Relaxed structures from a DFT study of Ta(N(CH3)2)2(NH) adsorbed on N-terminated ε-TaN(10-11)

They can include metastable forms and reference structures, such as a clean host or a free molecule. Learned potentials proposed many of the starting structures, and made any amorphous part.

A slab (C4H13N51Ta49), relaxed in rev-vdW-DF2 with the first 56 atoms held:
117
Lattice="10.7408 0 0 0 10.4199 0 0 0 27.5" pbc="T T F"
N 3.712 1.023 6
N 9.083 3.628 6
N 3.712 6.233 6
N 9.083 8.838 6
Ta 5.541 0 6.553
Ta 0.17 2.605 6.553
Ta 5.541 5.21 6.553
Ta 0.17 7.815 6.553
Ta 2.224 0 6.961
N 7.594 0.559 6.961
Ta 7.594 2.605 6.961
N 2.224 3.164 6.961
Ta 2.224 5.21 6.961
N 7.594 5.769 6.961
Ta 7.594 7.815 6.961
N 2.224 8.374 6.961
Ta 9.648 0 7.369
Ta 4.277 2.605 7.369
Ta 9.648 5.21 7.369
Ta 4.277 7.815 7.369
N 0.735 1.023 7.922
N 6.106 3.628 7.922
N 0.735 6.233 7.922
N 6.106 8.838 7.922
N 5.292 1.023 8.447
N 10.662 3.628 8.447
N 5.292 6.233 8.447
N 10.662 8.838 8.447
Ta 7.12 0 9
Ta 1.75 2.605 9
Ta 7.12 5.21 9
Ta 1.75 7.815 9
Ta 3.803 0 9.408
N 9.174 0.559 9.408
Ta 9.174 2.605 9.408
N 3.803 3.164 9.408
Ta 3.803 5.21 9.408
N 9.174 5.769 9.408
Ta 9.174 7.815 9.408
N 3.803 8.374 9.408
Ta 0.486 0 9.816
Ta 5.857 2.605 9.816
Ta 0.486 5.21 9.816
Ta 5.857 7.815 9.816
N 2.315 1.023 10.369
N 7.685 3.628 10.369
N 2.315 6.233 10.369
N 7.685 8.838 10.369
N 6.872 1.023 10.894
N 1.501 3.628 10.894
N 6.872 6.233 10.894
N 1.501 8.838 10.894
Ta 8.7 0 11.447
Ta 3.33 2.605 11.447
Ta 8.7 5.21 11.447
Ta 3.33 7.815 11.447
N 0.021 5.783 11.812
Ta 5.386 10.413 11.847
N 0.01 0.549 11.869
Ta 0.02 2.59 11.862
N 5.382 3.164 11.857
Ta 5.392 5.203 11.85
Ta 0.011 7.815 11.862
N 5.386 8.371 11.864
Ta 7.441 2.606 12.273
Ta 2.079 5.201 12.252
Ta 7.442 7.824 12.275
Ta 2.062 10.416 12.267
N 3.897 1.02 12.789
N 9.277 3.623 12.806
N 3.916 6.233 12.795
N 9.255 8.842 12.82
N 3.031 3.589 13.342
N 8.431 6.197 13.317
N 3.037 8.817 13.337
N 8.416 1.004 13.364
Ta 10.364 5.199 13.848
Ta 4.952 2.632 13.926
Ta 10.339 10.393 13.949
Ta 4.977 7.838 13.952
Ta 6.849 0.014 14.266
N 1.614 0.59 14.322
Ta 1.472 2.605 14.288
N 6.971 3.207 14.288
N 1.647 5.787 14.281
Ta 1.496 7.797 14.267
N 6.979 8.437 14.292
Ta 6.918 5.222 14.363
Ta 3.713 0.042 14.596
Ta 3.733 5.245 14.595
Ta 9.021 2.623 14.683
Ta 9.057 7.704 14.671
N 5.357 0.993 15.166
N 5.346 6.206 15.188
N 10.728 8.73 15.171
N 0.026 3.668 15.287
N 8.131 6.355 16.099
Ta 9.549 4.962 16.482
N 8.652 3.011 16.846
H 6.627 3.699 16.814
H 7.435 6.714 16.771
H 1.992 4.467 16.932
H 10.514 2.1 17.35
H 6.837 2.042 17.396
C 7.287 3.05 17.406
H 2.319 6.168 17.438
C 9.489 2.17 17.735
C 1.742 5.249 17.67
N 0.318 5.504 17.652
H 9.071 1.149 17.787
H 7.311 3.421 18.449
H 0.408 7.509 18.369
C 10.67 6.542 18.61
H 9.576 6.705 18.595
H 2.068 4.896 18.667
H 9.517 2.598 18.756
H 0.205 6.251 19.641

A slab (C4H13N51Ta49), relaxed in rev-vdW-DF2 with the first 56 atoms held:
117
Lattice="10.7408 0 0 0 10.4199 0 0 0 27.5" pbc="T T F"
N 3.712 1.023 6
N 9.083 3.628 6
N 3.712 6.233 6
N 9.083 8.838 6
Ta 5.541 0 6.553
Ta 0.17 2.605 6.553
Ta 5.541 5.21 6.553
Ta 0.17 7.815 6.553
Ta 2.224 0 6.961
N 7.594 0.559 6.961
Ta 7.594 2.605 6.961
N 2.224 3.164 6.961
Ta 2.224 5.21 6.961
N 7.594 5.769 6.961
Ta 7.594 7.815 6.961
N 2.224 8.374 6.961
Ta 9.648 0 7.369
Ta 4.277 2.605 7.369
Ta 9.648 5.21 7.369
Ta 4.277 7.815 7.369
N 0.735 1.023 7.922
N 6.106 3.628 7.922
N 0.735 6.233 7.922
N 6.106 8.838 7.922
N 5.292 1.023 8.447
N 10.662 3.628 8.447
N 5.292 6.233 8.447
N 10.662 8.838 8.447
Ta 7.12 0 9
Ta 1.75 2.605 9
Ta 7.12 5.21 9
Ta 1.75 7.815 9
Ta 3.803 0 9.408
N 9.174 0.559 9.408
Ta 9.174 2.605 9.408
N 3.803 3.164 9.408
Ta 3.803 5.21 9.408
N 9.174 5.769 9.408
Ta 9.174 7.815 9.408
N 3.803 8.374 9.408
Ta 0.486 0 9.816
Ta 5.857 2.605 9.816
Ta 0.486 5.21 9.816
Ta 5.857 7.815 9.816
N 2.315 1.023 10.369
N 7.685 3.628 10.369
N 2.315 6.233 10.369
N 7.685 8.838 10.369
N 6.872 1.023 10.894
N 1.501 3.628 10.894
N 6.872 6.233 10.894
N 1.501 8.838 10.894
Ta 8.7 0 11.447
Ta 3.33 2.605 11.447
Ta 8.7 5.21 11.447
Ta 3.33 7.815 11.447
N 0.007 0.56 11.85
N 5.379 8.369 11.848
Ta 0.019 2.597 11.854
N 5.391 3.143 11.864
Ta 5.4 5.184 11.851
N 0.017 5.765 11.852
Ta 0.026 7.804 11.857
Ta 5.378 10.412 11.859
Ta 7.45 2.612 12.277
Ta 2.08 5.214 12.259
Ta 7.429 7.809 12.261
Ta 2.062 10.409 12.283
N 3.881 1.018 12.822
N 9.279 3.626 12.805
N 3.922 6.225 12.784
N 9.258 8.827 12.782
N 3.062 3.616 13.311
N 8.422 6.216 13.329
N 3.061 8.814 13.349
N 8.389 0.996 13.373
Ta 4.988 2.596 13.94
Ta 10.351 5.227 13.927
Ta 4.978 7.809 13.923
Ta 10.263 10.405 13.887
N 1.552 0.606 14.321
Ta 1.533 2.643 14.251
N 7.024 3.195 14.333
Ta 6.884 5.207 14.276
N 1.664 5.794 14.318
Ta 1.542 7.796 14.285
N 6.995 8.362 14.336
Ta 6.826 10.378 14.253
Ta 3.74 5.236 14.591
Ta 9.084 7.826 14.584
Ta 9.105 2.642 14.657
Ta 3.662 10.397 14.721
N 0.062 3.628 15.127
N 5.387 0.958 15.157
N 5.382 6.175 15.171
N 0.02 8.778 15.3
N 10.002 1.022 15.825
Ta 0.945 10.218 16.323
H 9.233 0.589 16.366
N 3.032 0.182 16.844
H 2.646 2.274 17.024
H 3.561 8.57 17.206
H 4.312 1.792 17.402
C 3.255 1.488 17.503
H 10.48 7.566 17.644
C 3.712 9.561 17.652
H 4.798 9.764 17.696
N 0.361 9.524 18.11
C 10.537 8.246 18.505
H 3 1.433 18.576
H 3.314 9.555 18.684
H 0.787 1.029 18.898
H 9.52 8.372 18.927
C 0.441 0.034 19.229
H 0.415 7.76 19.285
H 10.188 0.177 19.695
H 1.136 10.1 20.016

A slab (C4H13N51Ta49), relaxed in rev-vdW-DF2 with the first 56 atoms held:
117
Lattice="10.7408 0 0 0 10.4199 0 0 0 27.5" pbc="T T F"
N 3.712 1.023 6
N 9.083 3.628 6
N 3.712 6.233 6
N 9.083 8.838 6
Ta 5.541 0 6.553
Ta 0.17 2.605 6.553
Ta 5.541 5.21 6.553
Ta 0.17 7.815 6.553
Ta 2.224 0 6.961
N 7.594 0.559 6.961
Ta 7.594 2.605 6.961
N 2.224 3.164 6.961
Ta 2.224 5.21 6.961
N 7.594 5.769 6.961
Ta 7.594 7.815 6.961
N 2.224 8.374 6.961
Ta 9.648 0 7.369
Ta 4.277 2.605 7.369
Ta 9.648 5.21 7.369
Ta 4.277 7.815 7.369
N 0.735 1.023 7.922
N 6.106 3.628 7.922
N 0.735 6.233 7.922
N 6.106 8.838 7.922
N 5.292 1.023 8.447
N 10.662 3.628 8.447
N 5.292 6.233 8.447
N 10.662 8.838 8.447
Ta 7.12 0 9
Ta 1.75 2.605 9
Ta 7.12 5.21 9
Ta 1.75 7.815 9
Ta 3.803 0 9.408
N 9.174 0.559 9.408
Ta 9.174 2.605 9.408
N 3.803 3.164 9.408
Ta 3.803 5.21 9.408
N 9.174 5.769 9.408
Ta 9.174 7.815 9.408
N 3.803 8.374 9.408
Ta 0.486 0 9.816
Ta 5.857 2.605 9.816
Ta 0.486 5.21 9.816
Ta 5.857 7.815 9.816
N 2.315 1.023 10.369
N 7.685 3.628 10.369
N 2.315 6.233 10.369
N 7.685 8.838 10.369
N 6.872 1.023 10.894
N 1.501 3.628 10.894
N 6.872 6.233 10.894
N 1.501 8.838 10.894
Ta 8.7 0 11.447
Ta 3.33 2.605 11.447
Ta 8.7 5.21 11.447
Ta 3.33 7.815 11.447
N 0.009 5.764 11.848
N 5.378 8.375 11.849
N 0.021 0.538 11.864
Ta 0.03 2.579 11.851
N 5.387 3.16 11.852
Ta 5.396 5.199 11.857
Ta 0.007 7.807 11.859
Ta 5.39 10.412 11.854
Ta 2.08 0.007 12.277
Ta 7.45 2.609 12.26
Ta 2.058 5.204 12.261
Ta 7.433 7.804 12.283
N 3.908 1.021 12.805
N 9.292 3.621 12.784
N 3.888 6.222 12.782
N 9.252 8.833 12.822
N 8.433 1.012 13.311
N 3.051 3.611 13.329
N 8.431 6.209 13.349
N 3.018 8.811 13.373
Ta 4.981 2.622 13.927
Ta 10.348 5.205 13.923
Ta 4.892 7.8 13.886
Ta 10.359 10.411 13.94
Ta 6.903 0.038 14.251
N 1.653 0.59 14.333
Ta 1.514 2.603 14.276
N 7.035 3.189 14.318
Ta 6.912 5.192 14.285
N 1.625 5.757 14.336
Ta 1.455 7.774 14.254
N 6.923 8.421 14.321
Ta 9.111 2.631 14.591
Ta 3.713 5.221 14.584
Ta 3.735 0.038 14.657
Ta 9.032 7.792 14.721
N 5.433 1.023 15.126
N 0.012 3.57 15.171
N 0.016 8.773 15.157
N 5.39 6.174 15.3
N 4.631 8.838 15.824
Ta 6.314 7.614 16.324
H 3.861 8.405 16.365
N 8.401 7.995 16.844
H 8.018 10.087 17.026
H 8.926 5.962 17.204
H 9.682 9.602 17.41
C 8.624 9.3 17.506
H 5.104 4.969 17.648
C 9.078 6.952 17.653
H 10.164 7.153 17.7
N 5.721 6.929 18.112
C 5.152 5.653 18.507
H 8.364 9.243 18.579
H 8.677 6.945 18.683
H 4.131 5.782 18.917
H 6.138 8.859 18.895
C 5.79 7.866 19.227
H 5.763 5.171 19.295
H 4.791 8.009 19.682
H 6.476 7.515 20.023

A slab (C4H13N51Ta49), relaxed in rev-vdW-DF2 with the first 56 atoms held:
117
Lattice="10.7408 0 0 0 10.4199 0 0 0 27.5" pbc="T T F"
N 3.712 1.023 6
N 9.083 3.628 6
N 3.712 6.233 6
N 9.083 8.838 6
Ta 5.541 0 6.553
Ta 0.17 2.605 6.553
Ta 5.541 5.21 6.553
Ta 0.17 7.815 6.553
Ta 2.224 0 6.961
N 7.594 0.559 6.961
Ta 7.594 2.605 6.961
N 2.224 3.164 6.961
Ta 2.224 5.21 6.961
N 7.594 5.769 6.961
Ta 7.594 7.815 6.961
N 2.224 8.374 6.961
Ta 9.648 0 7.369
Ta 4.277 2.605 7.369
Ta 9.648 5.21 7.369
Ta 4.277 7.815 7.369
N 0.735 1.023 7.922
N 6.106 3.628 7.922
N 0.735 6.233 7.922
N 6.106 8.838 7.922
N 5.292 1.023 8.447
N 10.662 3.628 8.447
N 5.292 6.233 8.447
N 10.662 8.838 8.447
Ta 7.12 0 9
Ta 1.75 2.605 9
Ta 7.12 5.21 9
Ta 1.75 7.815 9
Ta 3.803 0 9.408
N 9.174 0.559 9.408
Ta 9.174 2.605 9.408
N 3.803 3.164 9.408
Ta 3.803 5.21 9.408
N 9.174 5.769 9.408
Ta 9.174 7.815 9.408
N 3.803 8.374 9.408
Ta 0.486 0 9.816
Ta 5.857 2.605 9.816
Ta 0.486 5.21 9.816
Ta 5.857 7.815 9.816
N 2.315 1.023 10.369
N 7.685 3.628 10.369
N 2.315 6.233 10.369
N 7.685 8.838 10.369
N 6.872 1.023 10.894
N 1.501 3.628 10.894
N 6.872 6.233 10.894
N 1.501 8.838 10.894
Ta 8.7 0 11.447
Ta 3.33 2.605 11.447
Ta 8.7 5.21 11.447
Ta 3.33 7.815 11.447
N 0.021 0.573 11.812
Ta 5.386 5.203 11.847
Ta 0.011 2.605 11.862
N 5.386 3.161 11.864
N 0.01 5.759 11.869
Ta 0.02 7.801 11.862
N 5.382 8.374 11.857
Ta 5.392 10.413 11.85
Ta 7.442 2.614 12.275
Ta 2.062 5.207 12.267
Ta 7.441 7.816 12.273
Ta 2.079 10.411 12.252
N 3.916 1.023 12.795
N 9.255 3.632 12.82
N 3.897 6.23 12.789
N 9.277 8.833 12.807
N 8.431 0.988 13.317
N 3.037 3.607 13.337
N 3.031 8.8 13.342
N 8.416 6.214 13.364
Ta 10.364 10.409 13.848
Ta 10.339 5.183 13.949
Ta 4.952 7.842 13.926
Ta 4.977 2.628 13.952
N 1.647 0.577 14.281
Ta 1.496 2.588 14.267
N 6.979 3.228 14.292
Ta 6.849 5.224 14.266
N 1.614 5.801 14.322
Ta 1.472 7.816 14.288
N 6.971 8.417 14.288
Ta 6.918 0.012 14.363
Ta 3.733 0.035 14.595
Ta 3.713 5.252 14.596
Ta 9.057 2.494 14.671
Ta 9.021 7.834 14.683
N 5.345 0.997 15.188
N 10.727 3.52 15.171
N 5.357 6.203 15.166
N 0.026 8.879 15.287
N 8.129 1.146 16.098
Ta 9.547 10.174 16.481
H 7.433 1.507 16.769
N 8.652 8.222 16.846
H 6.628 8.911 16.814
H 1.992 9.696 16.933
H 2.31 0.979 17.44
H 6.836 7.253 17.394
H 10.514 7.311 17.35
C 7.287 8.261 17.406
C 1.738 0.056 17.67
N 0.312 0.304 17.652
C 9.489 7.38 17.735
H 9.072 6.359 17.788
H 0.39 2.311 18.365
H 7.31 8.63 18.449
C 10.659 1.341 18.609
H 9.564 1.497 18.594
H 2.064 10.125 18.668
H 9.517 7.809 18.756
H 0.196 1.054 19.64

A slab (C4H13N51Ta49), relaxed in rev-vdW-DF2 with the first 56 atoms held:
117
Lattice="10.7408 0 0 0 10.4199 0 0 0 27.5" pbc="T T F"
N 3.712 1.023 6
N 9.083 3.628 6
N 3.712 6.233 6
N 9.083 8.838 6
Ta 5.541 0 6.553
Ta 0.17 2.605 6.553
Ta 5.541 5.21 6.553
Ta 0.17 7.815 6.553
Ta 2.224 0 6.961
N 7.594 0.559 6.961
Ta 7.594 2.605 6.961
N 2.224 3.164 6.961
Ta 2.224 5.21 6.961
N 7.594 5.769 6.961
Ta 7.594 7.815 6.961
N 2.224 8.374 6.961
Ta 9.648 0 7.369
Ta 4.277 2.605 7.369
Ta 9.648 5.21 7.369
Ta 4.277 7.815 7.369
N 0.735 1.023 7.922
N 6.106 3.628 7.922
N 0.735 6.233 7.922
N 6.106 8.838 7.922
N 5.292 1.023 8.447
N 10.662 3.628 8.447
N 5.292 6.233 8.447
N 10.662 8.838 8.447
Ta 7.12 0 9
Ta 1.75 2.605 9
Ta 7.12 5.21 9
Ta 1.75 7.815 9
Ta 3.803 0 9.408
N 9.174 0.559 9.408
Ta 9.174 2.605 9.408
N 3.803 3.164 9.408
Ta 3.803 5.21 9.408
N 9.174 5.769 9.408
Ta 9.174 7.815 9.408
N 3.803 8.374 9.408
Ta 0.486 0 9.816
Ta 5.857 2.605 9.816
Ta 0.486 5.21 9.816
Ta 5.857 7.815 9.816
N 2.315 1.023 10.369
N 7.685 3.628 10.369
N 2.315 6.233 10.369
N 7.685 8.838 10.369
N 6.872 1.023 10.894
N 1.501 3.628 10.894
N 6.872 6.233 10.894
N 1.501 8.838 10.894
Ta 8.7 0 11.447
Ta 3.33 2.605 11.447
Ta 8.7 5.21 11.447
Ta 3.33 7.815 11.447
N 0.009 5.764 11.848
N 5.378 8.374 11.85
N 0.021 0.539 11.864
Ta 0.03 2.579 11.851
N 5.387 3.16 11.852
Ta 5.396 5.199 11.857
Ta 0.007 7.807 11.859
Ta 5.39 10.412 11.854
Ta 2.08 0.007 12.277
Ta 7.45 2.609 12.26
Ta 2.058 5.204 12.261
Ta 7.433 7.804 12.283
N 3.909 1.021 12.805
N 9.292 3.62 12.784
N 3.888 6.222 12.782
N 9.252 8.833 12.822
N 8.433 1.012 13.311
N 3.051 3.611 13.329
N 8.431 6.209 13.349
N 3.018 8.81 13.373
Ta 4.981 2.622 13.927
Ta 10.348 5.205 13.924
Ta 4.893 7.8 13.887
Ta 10.359 10.411 13.94
Ta 6.903 0.038 14.251
N 1.653 0.59 14.333
Ta 1.514 2.602 14.276
N 7.035 3.189 14.318
Ta 6.912 5.192 14.285
N 1.625 5.757 14.336
Ta 1.455 7.774 14.254
N 6.923 8.421 14.32
Ta 9.111 2.631 14.591
Ta 3.713 5.221 14.584
Ta 3.735 0.038 14.657
Ta 9.032 7.792 14.721
N 5.433 1.023 15.127
N 0.012 3.57 15.171
N 0.016 8.773 15.157
N 5.39 6.173 15.3
N 4.631 8.837 15.825
Ta 6.315 7.612 16.323
H 3.862 8.405 16.367
N 8.402 7.999 16.844
H 8.023 10.092 17.019
H 8.932 5.967 17.208
H 9.685 9.604 17.407
C 8.627 9.305 17.502
H 5.112 4.959 17.643
C 9.082 6.958 17.655
H 10.167 7.163 17.701
N 5.727 6.919 18.109
C 5.164 5.64 18.504
H 8.366 9.252 18.575
H 8.681 6.952 18.686
H 4.145 5.765 18.921
H 6.15 8.845 18.894
C 5.804 7.851 19.227
H 5.78 5.157 19.287
H 4.809 7.993 19.69
H 6.497 7.498 20.016
